Relaxed surfaces of Zr2Si2AsTe (P4/nmm)

Miller indices refer to the conventional cell with roughly a = 3.7 Å, c = 17.1 Å. A slab's termination, or an adsorbate's site, needn't be the most stable one. Unless it was free, the lattice is the bulk crystal's, which may come from another functional.

A (001) slab (2 As, 4 Si, 2 Te and 4 Zr atoms), relaxed in r2SCAN with the first 4 atoms held:
12
Lattice="3.6926 0 0 0 3.6926 0 0 0 30.0869" pbc="T T F"
Zr 2.769 2.769 13.017
Te 0.923 0.923 14.287
As 2.769 2.769 16.445
Zr 0.923 0.923 17.35
Te 2.769 2.769 7.399
Zr 0.923 0.923 8.771
Si 2.769 0.923 10.9
Si 0.923 2.769 10.9
Si 2.769 0.923 19.491
Si 0.923 2.769 19.491
Zr 2.769 2.769 21.659
As 0.923 0.923 22.465

A (112) slab (10 As, 20 Si, 10 Te and 20 Zr atoms), relaxed in r2SCAN:
60
Lattice="5.2222 0 0 0 18.0183 0 0 0 27.4951" pbc="T T F"
Te 2.453 14.549 7.333
As 0.016 5.188 7.63
Si 1.475 17.319 7.819
Zr 5.043 15.27 8.231
Si 0.007 7.436 8.3
Zr 2.627 5.795 8.421
Te 0.048 1.995 9.257
As 2.603 10.435 9.341
Zr 2.672 0.989 9.542
Zr 5.218 9.891 9.578
Te 5.169 12.988 9.976
Si 1.245 16.659 10.141
As 2.638 4.02 10.237
Si 1.419 7.482 10.246
Si 3.813 7.482 10.246
Si 3.895 16.656 10.19
Zr 2.549 14.24 10.524
Zr 0.014 5.004 10.623
Zr 0.007 0.272 11.993
Zr 2.61 9.217 11.972
As 0 10.113 12.178
Te 2.62 1.37 12.349
Si 1.256 6.712 12.549
Si 3.973 6.709 12.547
Si 3.886 15.801 12.528
Te 2.601 12.195 12.578
Si 1.32 15.794 12.56
As 0.01 3.267 12.757
Zr 5.221 13.352 12.998
Zr 2.618 4.275 13.086
Zr 5.215 8.446 14.409
Zr 2.613 17.387 14.497
As 2.601 9.454 14.738
Te 0.011 0.526 14.917
Si 1.355 6.009 14.946
Si 3.861 6.012 14.948
Si 1.291 14.945 14.935
Si 3.948 14.938 14.967
Te 5.213 11.351 15.147
As 2.612 2.608 15.317
Zr 0.001 3.504 15.523
Zr 2.604 12.448 15.502
Zr 2.597 7.717 16.872
Zr 0.062 16.499 16.971
Si 1.192 5.238 17.249
Si 4.02 5.239 17.249
As 5.195 8.701 17.258
Si 3.939 14.083 17.306
Si 1.366 14.08 17.354
Te 2.664 17.751 17.519
Zr 2.615 2.83 17.917
Zr 5.162 11.732 17.953
As 0.008 2.286 18.154
Te 2.563 10.726 18.238
Zr 5.206 6.926 19.074
Si 2.604 5.285 19.195
Zr 2.791 15.469 19.265
Si 1.136 13.421 19.676
As 2.595 7.532 19.865
Te 0.158 16.191 20.162

A (111) slab (16 As, 32 Si, 16 Te and 32 Zr atoms), relaxed in r2SCAN:
96
Lattice="10.4444 0 0 2.6111 17.4415 0 0 0 25.3267" pbc="T T F"
Te 10.397 2.524 7.5
Te 5.282 2.566 7.548
Si 8.674 7.512 7.873
Si 6.174 8.009 7.974
Zr 7.838 1.485 8.075
Zr 2.616 1.764 8.116
As 7.806 5.158 8.22
As 2.596 4.723 8.313
As 5.307 10.296 8.532
Zr 10.446 5.527 8.648
Zr 5.16 5.554 8.691
As 10.554 10.144 8.857
Si 9.12 16.788 8.966
Si 11.776 16.79 8.975
Si 3.93 16.861 8.986
Si 6.526 16.872 8.974
Te 7.874 13.226 9.068
Te 2.638 13.251 9.069
Zr 7.866 9.929 9.228
Zr 2.672 10.077 9.262
Zr 5.247 14.548 9.668
Zr 10.459 14.494 9.697
Si 1.266 7.694 10.052
Si 3.896 7.672 10.135
Si 9.174 7.666 10.245
Si 6.531 7.629 10.298
Zr 5.222 1.288 10.546
Zr 10.445 1.281 10.528
Te 7.832 2.433 10.686
Te 2.608 2.423 10.805
As 5.211 4.377 11.029
As 10.44 4.401 10.985
Zr 2.606 5.348 11.122
Zr 7.829 5.36 11.141
Si 3.953 16.343 11.395
Si 9.179 16.345 11.382
Si 11.725 16.339 11.395
Si 6.492 16.357 11.39
Zr 5.243 9.657 11.632
Zr 10.462 9.656 11.667
As 7.852 10.572 11.739
As 2.634 10.673 11.759
Te 5.24 12.732 11.894
Te 10.446 12.719 11.929
Zr 7.843 13.974 12.122
Zr 2.618 13.936 12.155
Si 1.307 7.38 12.59
Si 3.914 7.372 12.578
Si 6.531 7.333 12.749
Si 9.138 7.326 12.737
Zr 2.601 0.731 13.205
Zr 7.827 0.769 13.171
Te 5.204 1.973 13.433
Te 10.443 1.986 13.397
As 7.81 4.033 13.568
As 2.593 4.133 13.587
Zr 5.201 5.048 13.694
Zr 10.427 5.049 13.66
Si 3.876 15.801 13.944
Si 6.563 15.79 13.937
Si 9.103 15.804 13.931
Si 11.775 15.808 13.932
Zr 2.616 9.345 14.186
Zr 7.839 9.357 14.205
As 5.234 10.328 14.298
As 10.449 10.304 14.342
Te 7.837 12.282 14.522
Te 2.613 12.272 14.641
Zr 5.222 13.417 14.781
Zr 10.443 13.424 14.798
Si 3.913 7.076 15.029
Si 1.27 7.039 15.081
Si 6.549 7.034 15.192
Si 9.179 7.011 15.274
Zr 10.43 0.211 15.63
Zr 5.197 0.157 15.659
Zr 7.773 4.628 16.065
Zr 2.579 4.776 16.099
Te 2.571 1.48 16.258
Te 7.806 1.455 16.258
Si 9.125 15.285 16.341
Si 6.529 15.274 16.353
Si 3.935 15.358 16.36
Si 11.724 15.357 16.352
As 10.335 4.561 16.47
Zr 5.284 9.151 16.636
Zr 10.443 9.179 16.679
As 5.137 4.41 16.795
As 7.848 9.982 17.014
As 2.638 9.548 17.107
Zr 7.828 12.941 17.21
Zr 2.606 13.22 17.252
Si 4.27 6.696 17.353
Si 1.771 7.194 17.453
Te 5.162 12.14 17.779
Te 10.492 12.181 17.827

A (102) slab (12 As, 24 Si, 12 Te and 24 Zr atoms), relaxed in r2SCAN with the first 32 atoms held:
72
Lattice="7.3853 0 0 0 18.7598 0 0 0 25.1834" pbc="T T F"
Si 0.923 6.836 10.406
Si 4.616 6.836 10.406
Si 0.923 16.216 10.406
Si 4.616 16.216 10.406
Te 0.923 12.369 10.767
Te 4.616 12.369 10.767
As 0.923 3.286 10.894
As 4.616 3.286 10.894
As 2.769 9.659 11.615
As 6.462 9.659 11.615
Te 2.769 0.576 11.742
Te 6.462 0.576 11.742
Si 2.769 6.109 12.103
Si 6.462 6.109 12.103
Si 2.769 15.489 12.103
Si 6.462 15.489 12.103
Zr 2.769 3.392 12.948
Zr 6.462 3.392 12.948
Zr 0.923 17.441 12.939
Zr 4.616 17.441 12.939
Zr 0.923 8.1 12.956
Zr 4.616 8.1 12.956
Zr 2.769 12.81 12.965
Zr 6.462 12.81 12.965
Si 0.923 5.382 13.801
Si 4.616 5.382 13.801
Si 0.923 14.762 13.801
Si 4.616 14.762 13.801
Te 0.923 10.916 14.162
Te 4.616 10.916 14.162
As 0.923 1.832 14.289
As 4.616 1.832 14.289
As 0.923 6.078 7.591
Te 2.778 2.072 8.092
Te 6.454 2.072 8.092
As 2.78 11.547 8.436
As 6.452 11.547 8.436
Si 2.656 7.496 8.851
Si 6.576 7.496 8.851
Si 2.767 16.877 8.871
Si 6.465 16.877 8.871
Zr 0.923 0.276 9.5
Zr 4.616 0.254 9.496
Zr 0.923 9.641 9.613
Zr 4.616 9.641 9.583
Zr 2.768 14.261 9.599
Zr 6.463 14.261 9.599
Zr 2.684 4.809 9.653
Zr 6.548 4.809 9.653
As 2.763 8.357 15.016
As 6.469 8.357 15.016
Si 2.769 4.775 15.526
Si 6.463 4.775 15.526
Te 2.766 17.787 15.473
Te 6.466 17.787 15.473
Si 2.769 13.799 15.564
Si 6.462 13.799 15.564
Zr 2.814 2.173 16.195
Zr 6.417 2.173 16.195
Zr 0.923 6.835 16.238
Zr 4.616 6.889 16.236
Zr 0.923 15.693 16.301
Zr 4.616 15.692 16.301
Zr 2.77 10.998 16.443
Zr 6.462 10.998 16.443
Si 0.923 4.188 17.049
Si 4.616 4.321 17.143
Si 0.923 13.165 17.076
Si 4.616 13.169 17.076
Te 0.923 9.312 17.995
Te 4.616 9.322 18.006
As 4.616 2.247 18.218

A (211) slab (14 As, 28 Si, 14 Te and 28 Zr atoms), relaxed in r2SCAN:
84
Lattice="8.257 0 0 -3.3028 17.3238 0 0 0 26.2707" pbc="T T F"
As 4.579 9.554 7.686
Te -1.043 14.117 7.675
Te 4.507 3.645 7.831
Zr 2.183 1.775 7.854
Si 6.05 0.159 7.993
Si 0.112 8.8 8.009
Zr 4.607 6.793 8.355
Si 0.127 0.215 8.549
As -1.072 6.499 8.486
Zr -1.204 11.171 8.617
Si 2.45 8.929 8.693
Zr 1.155 15.502 8.838
As 1.356 11.41 8.873
Zr 6.883 2.408 9.166
Te 3.662 14.275 9.415
Te 1.185 3.734 9.632
Si 2.995 0.265 9.694
Si 5.53 9.064 9.794
Zr 1.213 6.863 9.87
Zr 3.683 11.251 10.16
Si 5.357 0.424 10.321
Zr -2.097 15.527 10.288
Si -0.377 9.12 10.39
As 3.716 5.89 10.588
As -2.086 12.401 10.736
Zr 3.684 2.679 10.854
Si 7.845 0.482 11.029
Si 2.101 9.152 11.213
Zr 6.227 6.993 11.358
Te 0.401 14.447 11.352
Te 6.19 3.946 11.493
Zr 0.429 11.412 11.695
Si 2.032 0.569 11.92
Si 4.501 9.266 11.94
Zr 2.884 15.735 12.086
As 0.42 6.089 12.257
As 2.874 12.53 12.394
Zr 0.406 2.8 12.484
Si -1.23 9.338 12.743
Si 4.53 0.684 12.751
Zr 2.908 7.126 12.98
Te 5.384 14.653 12.996
Te 2.873 4.087 13.274
Zr 5.349 11.614 13.291
Si 7.03 0.733 13.52
Si 1.23 9.402 13.528
Zr -0.406 15.941 13.786
As 5.383 6.21 13.876
As -0.42 12.651 14.013
Zr 5.373 3.005 14.184
Si 3.756 9.474 14.33
Si 1.27 0.848 14.351
Zr -0.429 7.328 14.576
Te 2.067 14.795 14.778
Te -0.401 4.294 14.919
Zr 2.03 11.748 14.912
Si 6.156 9.588 15.058
Si 3.715 0.935 15.242
Zr 4.573 16.062 15.417
As 2.086 6.339 15.535
As 4.541 12.85 15.683
Si 6.203 0.993 15.95
Si 0.377 9.621 15.881
Zr 2.097 3.213 15.983
Zr 4.574 7.49 16.111
Zr -1.213 11.878 16.4
Si 2.727 9.676 16.476
Si 0.308 1.152 16.576
Te -1.185 15.007 16.638
Te 4.595 4.466 16.856
Zr 1.374 16.332 17.105
Zr 7.102 3.238 17.432
As -1.356 7.331 17.398
Si 5.807 9.812 17.577
Si 3.176 1.201 17.722
Zr 1.204 7.569 17.654
As 1.072 12.242 17.785
Zr 3.65 11.948 17.915
Si 5.51 1.258 18.278
Si -0.112 9.941 18.262
Te 3.75 15.096 18.439
Zr -2.183 16.966 18.417
Te 1.043 4.624 18.596
As 3.678 9.186 18.585

A (112) slab (10 As, 20 Si, 10 Te and 20 Zr atoms), relaxed in r2SCAN:
60
Lattice="5.2222 0 0 0 18.0183 0 0 0 26.2641" pbc="T T F"
Te 2.611 2.726 7.345
As 0 10.463 7.264
Zr 0 1.46 7.573
Zr 2.611 10.511 7.807
As 0 5.817 8.026
Te 2.611 13.643 7.995
Si 1.327 17.233 8.241
Si 3.895 17.233 8.241
Si 1.222 8.184 8.452
Si 4 8.184 8.452
Zr 0 14.883 8.753
Zr 2.611 5.836 8.851
Zr 2.611 0.968 9.978
Zr 0 9.889 10.227
Te 0 2.186 10.256
As 2.611 10.789 10.36
Si 1.29 16.524 10.622
Si 3.932 16.524 10.622
As 2.611 4.119 10.833
Si 1.351 7.508 10.79
Si 3.872 7.508 10.79
Te 0 12.9 10.804
Zr 0 5.091 11.198
Zr 2.611 14.088 11.188
Zr 0 0.163 12.519
Zr 2.611 9.206 12.653
Te 2.611 1.324 12.851
As 0 10.122 12.913
Si 1.288 6.739 13.132
Si 3.934 6.739 13.132
Si 1.326 15.748 13.132
Si 3.896 15.748 13.132
As 0 3.356 13.351
Te 2.611 12.154 13.414
Zr 2.611 4.271 13.611
Zr 0 13.315 13.745
Zr 0 8.387 15.066
Zr 2.611 17.408 15.076
As 2.611 9.359 15.432
Te 0 0.578 15.46
Si 1.351 5.97 15.474
Si 3.872 5.97 15.474
Si 1.29 14.972 15.642
Si 3.932 14.972 15.642
As 2.611 2.689 15.905
Zr 0 3.589 16.037
Te 0 11.291 16.008
Zr 2.611 12.509 16.286
Zr 2.611 7.642 17.413
Zr 0 16.613 17.511
Si 1.222 5.293 17.812
Si 4 5.293 17.812
Si 1.327 14.263 18.023
Si 3.895 14.263 18.023
As 0 7.66 18.238
Te 2.611 17.853 18.269
Zr 2.611 2.967 18.457
Zr 0 12.017 18.691
Te 2.611 10.752 18.919
As 0 3.015 19

A (111) slab (8 As, 16 Si, 8 Te and 16 Zr atoms), relaxed in r2SCAN with the first 19 atoms held:
48
Lattice="5.2222 0 0 2.6111 17.4415 0 0 0 25.0088" pbc="T T F"
Te 2.611 2.378 10.59
As 5.222 4.512 10.913
Zr 2.611 5.407 11.048
Si 3.917 16.269 11.373
Si 6.528 16.269 11.373
Zr 5.222 9.689 11.697
As 2.611 10.584 11.832
Te 5.222 12.718 12.155
Zr 2.611 13.974 12.345
Si 1.306 7.353 12.663
Si 3.917 7.353 12.663
Zr 2.611 0.732 12.981
Te 5.222 1.987 13.171
As 2.611 4.121 13.494
Zr 5.222 5.016 13.63
Si 3.917 15.878 13.954
Si 6.528 15.878 13.954
Zr 2.611 9.298 14.278
As 5.222 10.193 14.414
Te 5.222 2.525 7.547
Si 1.313 8.043 7.857
Si 3.909 8.043 7.857
Zr 2.611 1.369 8.002
As 2.611 5.481 8.018
Zr 5.222 5.751 8.592
As 5.222 10.446 8.762
Si 3.935 16.631 8.908
Si 6.51 16.631 8.908
Zr 2.611 10.032 9.258
Te 2.611 13.189 9.258
Zr 5.222 14.372 9.798
Si 1.299 7.708 10.244
Si 3.923 7.708 10.244
Zr 5.222 1.152 10.378
Te 2.611 12.287 14.795
Zr 5.222 13.531 14.947
Si 1.283 6.984 15.188
Si 3.939 6.984 15.188
Zr 5.222 0.325 15.535
Zr 2.611 4.615 16.019
Te 2.611 1.544 16.103
Si 3.912 15.501 16.429
Si 6.532 15.501 16.429
As 5.222 4.53 16.519
Zr 5.222 9.051 16.687
As 2.611 9.011 17.191
Zr 2.611 13.332 17.352
Te 5.222 12.123 17.784

A (213) slab (14 As, 28 Si, 14 Te and 28 Zr atoms), relaxed in r2SCAN:
84
Lattice="8.257 0 0 -1.6514 17.9424 0 0 0 26.6172" pbc="T T F"
Te 5.578 15.654 7.174
As 0.854 6.764 8.139
Zr -0.572 17.281 8.058
Si 7.92 1.574 8.302
Si 6.897 10.617 8.435
Zr 5.518 12.921 8.561
As -0.123 13.046 8.568
Te 2.009 16.267 8.621
Zr 2.782 8.426 8.989
Si 1.992 1.765 9.104
Zr 0.434 4.006 9.15
Te 3.012 5.263 9.226
Si 1.131 10.785 9.223
As 5.371 8.259 9.346
Zr 4.52 17.504 9.479
Si 3.701 11.079 9.722
Si 4.506 1.911 9.852
Zr 2.046 13.349 10.107
Zr -0.425 8.817 10.324
As 4.553 14.495 10.447
Si 6.995 2.124 10.513
Si 6.159 11.217 10.656
Te -1.255 16.58 10.655
Zr 5.337 4.328 10.787
Zr 2.889 0.022 11.125
Te -0.489 5.872 11.085
Si 1.214 2.385 11.335
As 2.057 8.065 11.428
Si 0.41 11.389 11.446
Zr -1.226 13.687 11.567
Zr 4.525 9.314 11.904
Si 3.71 2.568 12.132
Si 2.901 11.62 12.126
As 1.228 14.929 12.051
Zr 2.064 4.92 12.223
Te 3.735 17.094 12.251
Zr 7.846 0.576 12.741
Te 4.547 6.328 12.698
Si 6.18 2.824 12.941
As 6.998 8.65 12.912
Si 5.335 11.836 12.909
Zr 3.729 14.166 13.106
Zr 1.226 9.704 13.511
Si 0.426 3.103 13.676
Si -0.381 12.034 13.708
As 6.214 15.22 13.706
Zr 7.016 5.352 13.876
Te 0.407 17.543 13.92
Zr 4.542 1.008 14.394
Te 1.219 6.776 14.366
Si 2.896 3.36 14.485
Si 2.053 12.25 14.491
As 3.727 8.941 14.566
Zr 0.429 14.556 14.713
Zr 6.18 10.183 15.05
Si 4.544 12.481 15.172
As 2.897 15.805 15.189
Si 5.391 3.543 15.282
Te 7.094 0.055 15.532
Zr 3.717 5.905 15.493
Zr 1.268 1.6 15.83
Te 6.209 7.29 15.962
Si 7.052 12.653 15.961
Si 7.867 3.804 16.104
As 0.401 9.375 16.171
Zr 5.379 15.053 16.293
Zr 2.909 10.521 16.51
Si 2.1 4.016 16.765
Si 1.253 12.792 16.896
Zr 0.434 6.366 17.138
As -0.417 15.612 17.271
Te 3.593 0.665 17.391
Si 3.823 13.085 17.394
Zr 6.171 1.922 17.467
Si 4.613 4.163 17.513
Zr 2.172 15.444 17.628
Te 2.945 7.603 17.997
As 5.078 10.824 18.049
Zr -0.564 10.949 18.056
Si 6.315 13.253 18.182
Si 6.942 4.353 18.315
As 4.101 17.107 18.478
Zr 5.527 6.59 18.559
Te -0.623 8.217 19.444
